Relaxed structures: Fm-3m LaS(100) on Im-3m W(100)

5 cells of LaS(100) on 8 of W(100), with [031] along [01-1]; the film is strained by −3.7% and −3.7% in the plane and +1.1% along its normal. The learned potential PET-MAD placed the film on the substrate, for up to three pairs of terminations. DFT then relaxed up to 6 Å on each side of the interface, with the rest of the substrate held and the rest of the film rigid, and the same atoms of each slab alone.

The interface (20 La, 20 S and 64 W atoms), relaxed in r2SCAN+rVV10:
104
Lattice="6.3177 6.3177 0 -6.3177 6.3177 0 0 0 35.84" pbc="T T F"
W -1.573 1.579 6.761
W -4.732 4.738 6.761
W -1.573 4.738 6.761
W 1.586 4.738 6.761
W -4.732 7.897 6.761
W -1.573 7.897 6.761
W 1.586 7.897 6.761
W -1.573 11.055 6.761
W -3.156 3.159 8.156
W 0.002 3.159 8.156
W -6.315 6.318 8.156
W -3.156 6.318 8.156
W 0.002 6.318 8.156
W 3.161 6.318 8.156
W -3.156 9.477 8.156
W 0.002 9.477 8.156
W -1.579 1.579 9.806
W 1.58 1.579 9.806
W -4.738 4.738 9.806
W -1.579 4.738 9.806
W 1.58 4.738 9.806
W 4.739 4.738 9.806
W -1.579 7.897 9.806
W 1.58 7.897 9.806
W 0 0 11.35
W -3.159 3.159 11.35
W 0 3.159 11.35
W 3.159 3.159 11.35
W -3.159 6.318 11.35
W 0 6.318 11.35
W 3.159 6.318 11.35
W 0 9.476 11.35
W -1.577 1.576 12.931
W -1.585 4.744 12.939
W 1.58 4.752 12.95
W -4.728 7.905 12.939
W -1.579 7.904 12.973
W 1.571 7.899 12.968
W 1.573 11.049 12.962
W -1.576 11.053 12.969
W 0.009 3.182 14.456
W 3.183 3.19 14.53
W -6.301 6.301 14.492
W -3.17 6.323 14.499
W -0.033 6.349 14.533
W 3.155 6.32 14.5
W 3.137 9.459 14.491
W -0.014 9.468 14.55
W -1.55 1.569 16.02
W 1.606 1.611 16.048
W -1.627 4.746 16.05
W 1.587 4.801 16.098
W -1.614 7.923 16.249
W 1.541 7.879 16.195
W 1.584 11.011 16.165
W -1.544 11.072 16.224
W 0.043 3.186 17.416
W -2.941 2.976 17.601
W -3.34 6.309 17.633
W -6.138 6.489 17.601
W 3.283 6.479 17.618
W 2.991 3.428 17.731
W 0.02 9.407 17.722
W -0.323 6.049 17.756
S -4.865 6.67 19.772
S 3.885 7.951 19.765
La 0.148 2.853 20.018
La 5.124 5.344 20.015
La -2.237 7.931 20.026
La -3.63 4.229 20.125
La 1.444 6.727 20.106
S 2.656 4.045 20.171
S -0.999 5.429 20.186
S 0.213 9.257 20.216
S 0.179 2.875 23.001
La 2.71 4.147 23.044
S 5.228 5.425 23.037
La -4.879 6.664 23.011
S -2.359 7.932 23.047
La 3.96 7.938 22.986
S -3.608 4.146 23.078
La -1.086 5.413 23.062
S 1.441 6.675 23.067
La 0.167 9.214 23.063
La 0.176 2.88 26.011
La -3.614 4.144 26.011
S 2.703 4.144 26.006
S -1.088 5.408 26.006
La 5.23 5.407 26.011
S -4.878 6.671 26.006
La 1.44 6.671 26.011
La -2.351 7.934 26.011
S 3.966 7.935 26.006
S 0.176 9.198 26.006
La 2.704 4.146 28.848
La -1.087 5.409 28.848
La -4.877 6.673 28.848
La 3.968 7.936 28.848
La 0.177 9.2 28.848
S 0.178 2.882 29.124
S -3.613 4.146 29.124
S 5.232 5.409 29.124
S 1.441 6.673 29.124
S -2.349 7.936 29.124

The strained slab of Fm-3m LaS(100) alone (20 La and 20 S atoms), relaxed in r2SCAN+rVV10:
40
Lattice="6.3177 6.3177 0 -6.3177 6.3177 0 0 0 22.4" pbc="T T F"
S 2.636 4.256 6.575
S -1.154 5.519 6.575
S -4.945 6.783 6.575
S 3.9 8.046 6.575
S 0.109 9.31 6.575
La 0.109 2.992 6.86
La -3.681 4.256 6.86
La 5.163 5.519 6.86
La 1.373 6.783 6.86
La -2.418 8.046 6.86
La 2.636 4.254 9.623
La -1.154 5.518 9.624
La -4.945 6.781 9.623
La 3.9 8.045 9.623
La 0.109 9.308 9.624
S 0.109 2.991 9.733
S -3.681 4.254 9.733
S 5.163 5.518 9.733
S 1.373 6.781 9.733
S -2.418 8.045 9.733
La 0.11 2.988 12.671
La -3.681 4.252 12.671
S 2.636 4.253 12.667
S -1.154 5.516 12.667
La 5.164 5.516 12.671
S -4.945 6.78 12.667
La 1.373 6.779 12.671
La -2.417 8.043 12.671
S 3.9 8.043 12.667
S 0.109 9.307 12.667
La 2.638 4.254 15.509
La -1.153 5.517 15.509
La -4.944 6.781 15.509
La 3.901 8.045 15.509
La 0.11 9.308 15.509
S 0.111 2.99 15.785
S -3.679 4.254 15.785
S 5.165 5.518 15.785
S 1.375 6.781 15.785
S -2.416 8.045 15.785
